Relaxed structures: Pm-3n V3Si(110) on P63/mmc Ru(0001)

2 cells of V3Si(110) on 10 of Ru(0001), with [001] along [1-100]; the film is strained by +2.1% and +0.0% in the plane and −0.9% along its normal. The learned potential PET-MAD placed the film on the substrate, for up to three pairs of terminations. DFT then relaxed up to 6 Å on each side of the interface, with the rest of the substrate held and the rest of the film rigid, and the same atoms of each slab alone.

The interface (60 Ru, 16 Si and 48 V atoms), relaxed in r2SCAN+rVV10:
124
Lattice="0 4.6751 0 -13.4958 0 0 0 0 38.4" pbc="T T F"
Ru -10.796 1.557 7.078
Ru -8.097 1.557 7.078
Ru -5.397 1.557 7.078
Ru -2.698 1.557 7.078
Ru 0.001 1.557 7.078
Ru -12.145 3.895 7.078
Ru -9.446 3.895 7.078
Ru -6.747 3.895 7.078
Ru -4.048 3.895 7.078
Ru -1.349 3.895 7.078
Ru -12.146 0.779 9.13
Ru -9.447 0.779 9.13
Ru -6.748 0.779 9.13
Ru -4.049 0.779 9.13
Ru -1.349 0.779 9.13
Ru -10.796 3.117 9.13
Ru -8.097 3.117 9.13
Ru -5.398 3.117 9.13
Ru -2.699 3.117 9.13
Ru 0 3.117 9.13
Ru -10.797 1.557 11.282
Ru -8.098 1.557 11.282
Ru -5.399 1.557 11.282
Ru -2.7 1.557 11.282
Ru -0.001 1.557 11.282
Ru -12.147 3.895 11.282
Ru -9.448 3.895 11.282
Ru -6.749 3.895 11.282
Ru -4.049 3.895 11.282
Ru -1.35 3.895 11.282
Ru -12.117 0.781 13.415
Ru -4.089 0.774 13.379
Ru -1.338 0.795 13.355
Ru -13.457 3.111 13.379
Ru -5.43 3.119 13.415
Ru -2.713 3.133 13.355
Ru -9.434 0.761 13.527
Ru -6.783 0.775 13.478
Ru -10.763 3.113 13.478
Ru -8.112 3.099 13.527
Ru -2.751 1.541 15.36
Ru -1.3 3.879 15.36
Ru -13.479 1.595 15.466
Ru -5.343 1.578 15.505
Ru -12.204 3.916 15.505
Ru -4.068 3.932 15.466
Ru -10.833 1.537 15.642
Ru -6.713 3.874 15.642
Ru -8.1 1.547 15.768
Ru -9.446 3.885 15.768
Ru -1.425 0.696 17.327
Ru -2.626 3.034 17.327
Ru -6.335 0.728 17.699
Ru -12.388 0.756 17.723
Ru -11.212 3.065 17.699
Ru -5.158 3.093 17.723
Ru -9.743 0.738 18.002
Ru -7.803 3.075 18.004
Ru -3.802 0.8 18.337
Ru -0.249 3.138 18.338
V -7.859 0.832 19.408
V -9.689 3.171 19.408
V -0.95 0.861 19.502
V -3.103 3.197 19.502
V -12.064 1.961 20.133
V -5.484 4.299 20.133
V -5.447 1.97 20.162
V -12.102 4.307 20.163
V -9.592 0.81 20.98
V -2.846 0.839 20.954
V -7.957 3.147 20.98
V -1.207 3.177 20.955
Si -7.111 0.809 21.858
Si -0.29 0.813 21.875
Si -10.438 3.147 21.858
Si -3.763 3.151 21.875
V -11.288 0.811 22.603
V -4.594 0.807 22.58
V -12.955 3.145 22.58
V -6.261 3.149 22.602
V -8.774 1.982 23.473
V -2.03 1.981 23.456
V -8.775 4.32 23.474
V -2.023 4.319 23.456
V -12.974 0.811 24.278
V -6.235 0.815 24.282
V -4.575 3.15 24.278
V -11.313 3.154 24.282
Si -10.461 0.814 25.08
Si -3.713 0.814 25.08
Si -7.088 3.149 25.08
Si -0.34 3.149 25.08
V -7.941 0.812 25.891
V -1.193 0.812 25.891
V -9.608 3.152 25.892
V -2.86 3.152 25.892
V -12.149 1.982 26.701
V -5.401 1.982 26.701
V -12.149 4.319 26.699
V -5.401 4.319 26.699
V -9.605 0.812 27.545
V -2.857 0.812 27.545
V -7.946 3.152 27.542
V -1.198 3.152 27.542
Si -7.107 0.814 28.344
Si -0.359 0.814 28.344
Si -10.445 3.15 28.346
Si -3.698 3.15 28.346
V -11.411 0.814 29.099
V -4.663 0.814 29.099
V -12.89 3.151 29.099
V -6.142 3.151 29.099
V -8.776 1.982 29.962
V -2.028 1.982 29.962
V -8.774 4.321 29.961
V -2.026 4.321 29.961
V -13.06 0.816 30.839
V -6.312 0.816 30.839
V -11.239 3.151 30.84
V -4.491 3.151 30.84
Si -10.548 0.813 31.384
Si -3.8 0.813 31.384
Si -7.002 3.154 31.386
Si -0.254 3.154 31.386

The strained slab of Pm-3n V3Si(110) alone (16 Si and 48 V atoms), relaxed in r2SCAN+rVV10:
64
Lattice="0 4.6751 0 -13.4958 0 0 0 0 25.6" pbc="T T F"
V -7.737 0.813 6.832
V -0.99 0.813 6.832
V -9.818 3.151 6.832
V -3.07 3.151 6.832
V -12.151 1.984 7.665
V -5.403 1.984 7.665
V -12.152 4.321 7.667
V -5.404 4.321 7.667
V -9.544 0.815 8.184
V -2.796 0.815 8.184
V -8.01 3.152 8.185
V -1.262 3.152 8.185
Si -7.118 0.815 9.223
Si -0.37 0.815 9.223
Si -10.436 3.152 9.223
Si -3.688 3.152 9.223
V -11.333 0.815 9.968
V -4.585 0.815 9.968
V -12.968 3.152 9.967
V -6.22 3.152 9.967
V -8.777 1.983 10.81
V -2.029 1.983 10.81
V -8.776 4.321 10.81
V -2.029 4.321 10.81
V -12.985 0.814 11.623
V -6.237 0.814 11.623
V -11.316 3.152 11.624
V -4.568 3.152 11.624
Si -10.463 0.815 12.436
Si -3.715 0.815 12.436
Si -7.09 3.151 12.436
Si -0.342 3.151 12.436
V -7.942 0.814 13.247
V -1.194 0.814 13.247
V -9.61 3.154 13.249
V -2.862 3.154 13.249
V -12.15 1.984 14.057
V -5.402 1.984 14.057
V -12.151 4.32 14.056
V -5.403 4.32 14.056
V -9.607 0.814 14.901
V -2.859 0.814 14.901
V -7.948 3.153 14.898
V -1.2 3.153 14.898
Si -7.109 0.815 15.7
Si -0.361 0.815 15.7
Si -10.447 3.152 15.702
Si -3.699 3.152 15.702
V -11.413 0.816 16.455
V -4.665 0.816 16.455
V -12.892 3.153 16.455
V -6.144 3.153 16.455
V -8.778 1.984 17.318
V -2.03 1.984 17.318
V -8.776 4.322 17.317
V -2.028 4.322 17.317
V -13.062 0.817 18.195
V -6.314 0.817 18.195
V -11.241 3.152 18.196
V -4.493 3.152 18.196
Si -10.55 0.814 18.741
Si -3.802 0.814 18.741
Si -7.003 3.155 18.743
Si -0.256 3.155 18.743

The interface (60 Ru, 16 Si and 48 V atoms), relaxed in r2SCAN+rVV10:
124
Lattice="0 4.6751 0 -13.4958 0 0 0 0 38.4" pbc="T T F"
Ru -10.796 1.557 7.11
Ru -8.097 1.557 7.11
Ru -5.397 1.557 7.11
Ru -2.698 1.557 7.11
Ru 0.001 1.557 7.11
Ru -12.145 3.895 7.11
Ru -9.446 3.895 7.11
Ru -6.747 3.895 7.11
Ru -4.048 3.895 7.11
Ru -1.349 3.895 7.11
Ru -12.146 0.779 9.162
Ru -9.447 0.779 9.162
Ru -6.748 0.779 9.162
Ru -4.049 0.779 9.162
Ru -1.349 0.779 9.162
Ru -10.796 3.117 9.162
Ru -8.097 3.117 9.162
Ru -5.398 3.117 9.162
Ru -2.699 3.117 9.162
Ru 0 3.117 9.162
Ru -10.797 1.557 11.313
Ru -8.098 1.557 11.313
Ru -5.399 1.557 11.313
Ru -2.7 1.557 11.313
Ru -0.001 1.557 11.313
Ru -12.147 3.895 11.313
Ru -9.448 3.895 11.313
Ru -6.749 3.895 11.313
Ru -4.049 3.895 11.313
Ru -1.35 3.895 11.313
Ru -12.155 0.789 13.458
Ru -9.442 0.776 13.453
Ru -6.754 0.774 13.45
Ru -4.051 0.783 13.463
Ru -1.344 0.785 13.471
Ru -10.788 3.126 13.457
Ru -8.104 3.122 13.471
Ru -5.396 3.121 13.463
Ru -2.693 3.112 13.451
Ru -0.006 3.114 13.453
Ru -5.423 1.541 15.557
Ru -2.676 1.53 15.561
Ru -10.781 1.57 15.554
Ru -8.094 1.585 15.561
Ru -0.03 1.554 15.594
Ru -12.162 3.907 15.554
Ru -9.417 3.892 15.592
Ru -6.771 3.867 15.56
Ru -4.024 3.879 15.557
Ru -1.352 3.923 15.562
Ru -6.756 0.722 17.634
Ru -12.111 0.773 17.642
Ru -4.089 0.793 17.645
Ru -9.434 0.865 17.642
Ru -10.829 3.11 17.643
Ru -5.359 3.131 17.644
Ru -2.691 3.06 17.635
Ru -0.011 3.203 17.643
Ru -1.353 0.767 18.268
Ru -8.093 3.103 18.275
Si -13.063 1.865 19.527
Si -6.292 2.032 19.534
Si -9.878 4.205 19.527
Si -3.149 4.373 19.535
V -10.52 1.863 19.935
V -12.42 4.199 19.935
V -3.758 2.036 19.96
V -5.684 4.372 19.96
V -8.09 0.787 20.775
V -1.352 3.125 20.772
V -1.349 0.788 20.967
V -8.094 3.126 20.963
V -12.24 1.94 21.75
V -5.49 1.968 21.758
V -10.698 4.278 21.751
V -3.953 4.306 21.758
Si -9.777 1.935 22.514
Si -3.03 1.973 22.52
Si -13.16 4.272 22.515
Si -6.413 4.311 22.519
V -0.536 1.945 23.312
V -7.285 1.965 23.314
V -8.906 4.282 23.312
V -2.158 4.302 23.314
V -11.468 0.779 24.151
V -4.722 0.794 24.156
V -11.47 3.117 24.15
V -4.721 3.132 24.155
V -8.927 1.953 24.985
V -2.179 1.953 24.985
V -7.263 4.294 24.985
V -0.515 4.294 24.985
Si -13.156 1.956 25.796
Si -6.408 1.956 25.796
Si -9.783 4.291 25.795
Si -3.035 4.291 25.795
V -10.643 1.956 26.572
V -3.895 1.956 26.572
V -12.294 4.293 26.572
V -5.546 4.293 26.572
V -8.097 0.787 27.393
V -1.349 0.787 27.393
V -8.096 3.123 27.394
V -1.348 3.123 27.394
V -12.32 1.955 28.267
V -5.572 1.955 28.267
V -10.621 4.293 28.264
V -3.873 4.293 28.264
Si -9.776 1.955 28.982
Si -3.028 1.955 28.982
Si -13.168 4.293 28.983
Si -6.42 4.293 28.983
V -7.353 1.956 29.962
V -0.605 1.956 29.962
V -8.842 4.292 29.961
V -2.095 4.292 29.961
V -11.47 0.781 30.535
V -4.722 0.781 30.535
V -11.472 3.128 30.531
V -4.724 3.128 30.531
V -9.079 1.953 31.368
V -2.331 1.953 31.368
V -7.113 4.29 31.37
V -0.365 4.29 31.37

The strained slab of Pm-3n V3Si(110) alone (16 Si and 48 V atoms), relaxed in r2SCAN+rVV10:
64
Lattice="0 4.6751 0 -13.4958 0 0 0 0 25.6" pbc="T T F"
Si -13.023 1.953 6.815
Si -6.275 1.953 6.815
Si -9.907 4.291 6.815
Si -3.159 4.291 6.815
V -10.537 1.953 7.392
V -3.789 1.953 7.392
V -12.393 4.291 7.392
V -5.645 4.291 7.393
V -8.09 0.784 8.198
V -1.343 0.784 8.198
V -8.091 3.122 8.198
V -1.343 3.122 8.198
V -12.204 1.953 9.127
V -5.457 1.953 9.127
V -10.725 4.291 9.127
V -3.977 4.291 9.127
Si -9.752 1.953 9.893
Si -3.005 1.953 9.893
Si -13.177 4.291 9.893
Si -6.429 4.291 9.893
V -7.278 1.954 10.681
V -0.53 1.954 10.681
V -8.903 4.29 10.681
V -2.155 4.29 10.681
V -11.465 0.784 11.528
V -4.717 0.784 11.528
V -11.465 3.122 11.527
V -4.717 3.122 11.527
V -8.922 1.95 12.358
V -2.174 1.95 12.358
V -7.258 4.292 12.357
V -0.511 4.292 12.357
Si -13.151 1.953 13.168
Si -6.403 1.953 13.168
Si -9.778 4.289 13.167
Si -3.03 4.289 13.167
V -10.638 1.953 13.944
V -3.89 1.953 13.944
V -12.289 4.291 13.944
V -5.542 4.291 13.944
V -8.092 0.784 14.765
V -1.344 0.784 14.765
V -8.091 3.12 14.766
V -1.344 3.12 14.766
V -12.315 1.952 15.639
V -5.567 1.952 15.639
V -10.616 4.29 15.636
V -3.868 4.29 15.636
Si -9.771 1.952 16.354
Si -3.024 1.952 16.354
Si -13.163 4.29 16.355
Si -6.415 4.29 16.355
V -7.348 1.953 17.334
V -0.6 1.953 17.334
V -8.838 4.289 17.333
V -2.09 4.289 17.333
V -11.465 0.778 17.907
V -4.717 0.778 17.907
V -11.467 3.125 17.903
V -4.72 3.125 17.903
V -9.074 1.951 18.74
V -2.326 1.951 18.74
V -7.108 4.287 18.742
V -0.36 4.287 18.742

The interface (60 Ru, 16 Si and 48 V atoms), relaxed in r2SCAN+rVV10:
124
Lattice="0 4.6751 0 -13.4958 0 0 0 0 38.4" pbc="T T F"
Ru -10.796 1.557 6.855
Ru -8.097 1.557 6.855
Ru -5.397 1.557 6.855
Ru -2.698 1.557 6.855
Ru 0.001 1.557 6.855
Ru -12.145 3.895 6.855
Ru -9.446 3.895 6.855
Ru -6.747 3.895 6.855
Ru -4.048 3.895 6.855
Ru -1.349 3.895 6.855
Ru -12.146 0.779 8.907
Ru -9.447 0.779 8.907
Ru -6.748 0.779 8.907
Ru -4.049 0.779 8.907
Ru -1.349 0.779 8.907
Ru -10.796 3.117 8.907
Ru -8.097 3.117 8.907
Ru -5.398 3.117 8.907
Ru -2.699 3.117 8.907
Ru 0 3.117 8.907
Ru -10.797 1.557 11.058
Ru -8.098 1.557 11.058
Ru -5.399 1.557 11.058
Ru -2.7 1.557 11.058
Ru -0.001 1.557 11.058
Ru -12.147 3.895 11.058
Ru -9.448 3.895 11.058
Ru -6.749 3.895 11.058
Ru -4.049 3.895 11.058
Ru -1.35 3.895 11.058
Ru -12.135 0.777 13.195
Ru -9.444 0.766 13.207
Ru -6.742 0.788 13.212
Ru -4.036 0.784 13.225
Ru -1.36 0.783 13.208
Ru -10.78 3.106 13.196
Ru -8.105 3.122 13.195
Ru -5.385 3.119 13.194
Ru -2.698 3.106 13.193
Ru -0.004 3.117 13.196
Ru -12.098 3.864 15.246
Ru -13.488 1.523 15.296
Ru -10.76 1.569 15.328
Ru -8.142 1.587 15.319
Ru -5.347 1.57 15.318
Ru -9.457 3.874 15.324
Ru -6.742 3.877 15.275
Ru -4.008 3.925 15.289
Ru -1.396 3.909 15.28
Ru -2.715 1.573 15.385
Ru -6.781 0.759 17.289
Ru -13.478 3.176 17.261
Ru -12.06 0.663 17.355
Ru -5.329 3.25 17.359
Ru -9.483 0.726 17.546
Ru -1.256 0.723 17.484
Ru -8.084 3.186 17.495
Ru -2.673 3.217 17.59
Ru -4.03 0.773 18.017
Ru -10.766 3.142 18.107
Si -5.972 1.909 19.122
Si -12.778 1.972 19.115
V -8.505 1.835 19.434
V -1.816 1.961 19.458
V -6.537 4.244 19.531
V -13.342 4.307 19.567
V -10.873 0.705 20.067
V -4.09 3.172 20.074
V -4.158 0.806 20.448
V -10.929 3.07 20.46
V -8.363 4.251 21.054
V -1.625 4.305 21.09
V -6.766 1.896 21.301
V -0.026 1.985 21.311
Si -9.242 1.898 21.968
Si -2.494 1.974 21.985
Si -5.85 4.249 21.992
Si -12.601 4.306 22
V -10.025 4.255 22.742
V -3.282 4.299 22.749
V -11.724 1.942 22.797
V -4.971 1.929 22.791
V -7.556 0.766 23.619
V -0.809 0.774 23.62
V -7.558 3.108 23.612
V -0.807 3.109 23.629
V -10.097 1.94 24.431
V -3.349 1.94 24.431
V -11.76 4.274 24.431
V -5.012 4.274 24.431
Si -12.616 1.937 25.241
Si -5.868 1.937 25.241
Si -9.241 4.277 25.242
Si -2.493 4.277 25.242
V -8.388 1.94 26.054
V -1.64 1.94 26.054
V -13.469 4.275 26.053
V -6.721 4.275 26.053
V -10.93 0.767 26.856
V -4.182 0.767 26.856
V -10.931 3.111 26.855
V -4.183 3.111 26.855
V -13.438 1.94 27.728
V -6.69 1.94 27.728
V -8.381 4.276 27.7
V -1.633 4.276 27.7
Si -9.25 1.94 28.465
Si -2.502 1.94 28.465
Si -12.618 4.277 28.476
Si -5.871 4.277 28.476
V -10.198 4.278 29.297
V -3.451 4.278 29.297
V -11.696 1.939 29.432
V -4.948 1.939 29.432
V -7.593 0.752 30.041
V -0.845 0.752 30.041
V -7.587 3.126 30.047
V -0.839 3.126 30.047
V -9.899 1.941 30.918
V -3.151 1.941 30.918
V -11.807 4.281 30.894
V -5.059 4.281 30.894
Si -9.292 4.278 31.598
Si -2.544 4.278 31.598

The strained slab of Pm-3n V3Si(110) alone (16 Si and 48 V atoms), relaxed in r2SCAN+rVV10:
64
Lattice="0 4.6751 0 -13.4958 0 0 0 0 25.92" pbc="T T F"
Si -12.495 1.95 6.553
Si -5.747 1.95 6.553
V -13.088 4.288 7.247
V -6.34 4.288 7.247
V -8.289 1.949 7.312
V -1.541 1.949 7.312
V -10.859 0.752 8.13
V -4.111 0.752 8.13
V -10.86 3.147 8.133
V -4.112 3.147 8.133
V -13.475 1.95 8.845
V -6.727 1.95 8.845
V -8.251 4.288 8.756
V -1.502 4.288 8.756
Si -9.173 1.95 9.722
Si -2.425 1.95 9.722
Si -12.57 4.288 9.727
Si -5.822 4.288 9.727
V -11.684 1.95 10.495
V -4.936 1.95 10.495
V -10.046 4.288 10.47
V -3.298 4.288 10.47
V -7.507 0.774 11.331
V -0.759 0.774 11.331
V -7.507 3.126 11.331
V -0.759 3.126 11.331
V -10.053 1.951 12.149
V -3.305 1.951 12.149
V -11.717 4.285 12.15
V -4.969 4.285 12.15
Si -12.573 1.948 12.96
Si -5.825 1.948 12.96
Si -9.198 4.288 12.96
Si -2.45 4.288 12.96
V -8.345 1.952 13.772
V -1.597 1.952 13.772
V -13.425 4.287 13.771
V -6.678 4.287 13.771
V -10.887 0.778 14.574
V -4.139 0.778 14.574
V -10.888 3.122 14.573
V -4.14 3.122 14.573
V -13.395 1.952 15.446
V -6.647 1.952 15.446
V -8.338 4.287 15.418
V -1.59 4.287 15.418
Si -9.207 1.951 16.183
Si -2.459 1.951 16.183
Si -12.575 4.288 16.195
Si -5.827 4.288 16.195
V -10.155 4.29 17.015
V -3.407 4.29 17.015
V -11.653 1.95 17.15
V -4.905 1.95 17.15
V -7.55 0.764 17.759
V -0.802 0.764 17.759
V -7.544 3.137 17.765
V -0.796 3.137 17.765
V -9.855 1.953 18.636
V -3.108 1.953 18.636
V -11.764 4.292 18.612
V -5.016 4.292 18.612
Si -9.249 4.289 19.316
Si -2.501 4.289 19.316
